Relaxed structures from a DFT study of interstitial W in HfO2 (P21/c)

They can include metastable forms, forms that only their symmetry keeps from distorting, and reference structures, such as a clean host or a free molecule. Many lattices were held, and may come from another functional. Learned potentials proposed many of the starting structures, and made any amorphous part.

A supercell with the defect (48 Hf, 96 O and 1 W atoms, charge -3, net moment 1 μB), relaxed in HSE06:
145
Lattice="-4.2489 10.3633 -5.2169 4.2489 10.3633 5.2169 11.0918 -5.1816 -5.2374" pbc="T T T"
Hf 7.752 5.411 -8.915
O 6.142 6.518 -7.957
O 6.651 3.856 -7.73
O 6.642 9.025 -7.736
O 8.455 6.104 -7.055
O 8.476 11.258 -7.058
O 8.475 0.869 -7.023
O 3.346 6.025 -7.002
Hf 5.087 4.973 -6.756
Hf 5.08 10.141 -6.755
Hf 7.336 2.397 -6.313
Hf 2.177 7.565 -6.291
Hf 7.303 7.572 -6.301
O 3.929 8.597 -6.068
O 9.022 -1.742 -6.047
O 3.944 3.444 -6.043
O 9.03 3.475 -6.028
O -1.203 8.64 -6.029
O 8.969 8.707 -6.009
O 0.602 11.63 -5.365
O 5.746 11.627 -5.364
O 10.846 11.643 -5.367
O 10.841 -3.929 -5.341
O 10.811 1.192 -5.337
O 5.765 1.257 -5.348
O 0.613 6.424 -5.334
O 5.727 6.431 -5.347
O 10.565 6.52 -5.244
O 6.237 3.935 -5.122
O 1.104 9.089 -5.119
O 6.207 9.129 -5.14
O 2.948 12.096 -4.482
O 8.045 1.737 -4.415
O 2.914 6.92 -4.389
O 7.965 6.977 -4.377
O -2.2 12.093 -4.432
O 8.053 12.089 -4.429
Hf 9.764 -2.39 -4.156
Hf 4.683 2.793 -4.154
Hf 9.774 2.826 -4.167
Hf -0.464 7.99 -4.14
Hf 4.665 7.99 -4.136
Hf 9.755 8.008 -4.114
Hf -0.456 13.18 -4.149
Hf 4.631 13.161 -4.147
Hf 9.766 13.176 -4.148
Hf 6.883 0.212 -3.711
Hf 11.966 0.199 -3.701
Hf 1.771 5.358 -3.726
Hf 6.876 5.407 -3.701
Hf 11.994 5.442 -3.721
Hf 6.887 10.576 -3.713
Hf 11.984 10.589 -3.716
Hf 6.853 15.758 -3.678
Hf 1.795 10.583 -3.562
O 3.519 4.304 -3.468
O 3.603 9.56 -3.521
O 8.606 -0.861 -3.446
O 8.593 4.336 -3.433
O -1.639 9.503 -3.424
O 8.608 9.55 -3.405
O 3.472 14.672 -3.405
O 8.584 14.68 -3.419
O 5.402 11.731 -2.763
O 0.074 11.764 -2.789
O 5.32 1.318 -2.742
O 10.413 1.333 -2.742
O 0.194 6.442 -2.744
O 5.295 6.487 -2.726
O 10.375 6.552 -2.659
O 10.431 11.713 -2.739
O 5.303 16.892 -2.711
O 5.904 8.972 -2.552
O 5.798 -1.334 -2.501
O 0.658 3.799 -2.514
O 5.803 3.824 -2.517
O 10.868 3.844 -2.5
O 0.648 8.901 -2.505
O 10.917 9.048 -2.489
O 0.642 14.24 -2.51
O 5.774 14.224 -2.487
O 2.788 11.535 -1.969
O 7.619 0.848 -1.829
O 2.498 0.853 -1.809
O 2.481 5.872 -1.827
O 7.599 6.029 -1.798
O 12.723 6.031 -1.765
O 7.627 11.223 -1.79
O 2.483 16.416 -1.802
Hf 4.336 10.168 -1.568
Hf 4.237 -0.214 -1.513
Hf -0.907 4.942 -1.534
Hf 4.253 4.928 -1.547
Hf 9.336 4.97 -1.533
Hf 9.338 10.148 -1.528
Hf -0.838 10.226 -1.531
Hf -0.896 15.322 -1.531
Hf 4.188 15.3 -1.508
Hf 6.444 2.344 -1.082
Hf 1.326 2.356 -1.088
Hf 11.547 2.382 -1.103
Hf 1.335 7.362 -1.119
Hf 6.435 7.545 -1.086
Hf 11.544 7.538 -1.094
Hf 6.46 12.744 -1.087
Hf 1.316 17.933 -1.101
O 3.272 8.299 -1.015
W 1.843 9.971 -0.957
Hf 1.262 12.634 -0.958
O 3.056 3.426 -0.848
O 8.166 3.458 -0.825
O 13.258 3.463 -0.783
O 8.181 8.616 -0.817
O 3.033 13.84 -0.744
O 4.91 6.379 -0.109
O 9.981 6.424 -0.089
O 4.946 11.664 -0.091
O 0.244 3.9 0.107
O 5.368 3.907 0.094
O 10.463 3.926 0.118
O 0.279 9.009 0.132
O 5.414 9.095 0.12
O 10.469 9.104 0.112
O 0.186 14.336 0.127
O 5.378 14.29 0.101
O 0.236 19.477 0.112
O 2.076 6.849 0.774
O 7.189 6.898 0.815
O 12.277 6.912 0.816
O 7.227 12.078 0.805
O 2.047 17.294 0.802
Hf 3.772 8.001 1.02
Hf 8.894 7.983 1.084
O 1.919 12.361 1.071
Hf 3.759 13.175 1.095
Hf 5.988 5.382 1.533
Hf 6.013 10.582 1.518
O 2.578 4.296 1.809
O 7.743 9.499 1.799
O 2.651 14.775 1.792
O 2.565 9.407 1.896
O 4.429 6.547 2.469
O 4.425 11.668 2.495
O 4.934 9.041 2.712
Hf 3.346 10.131 3.698
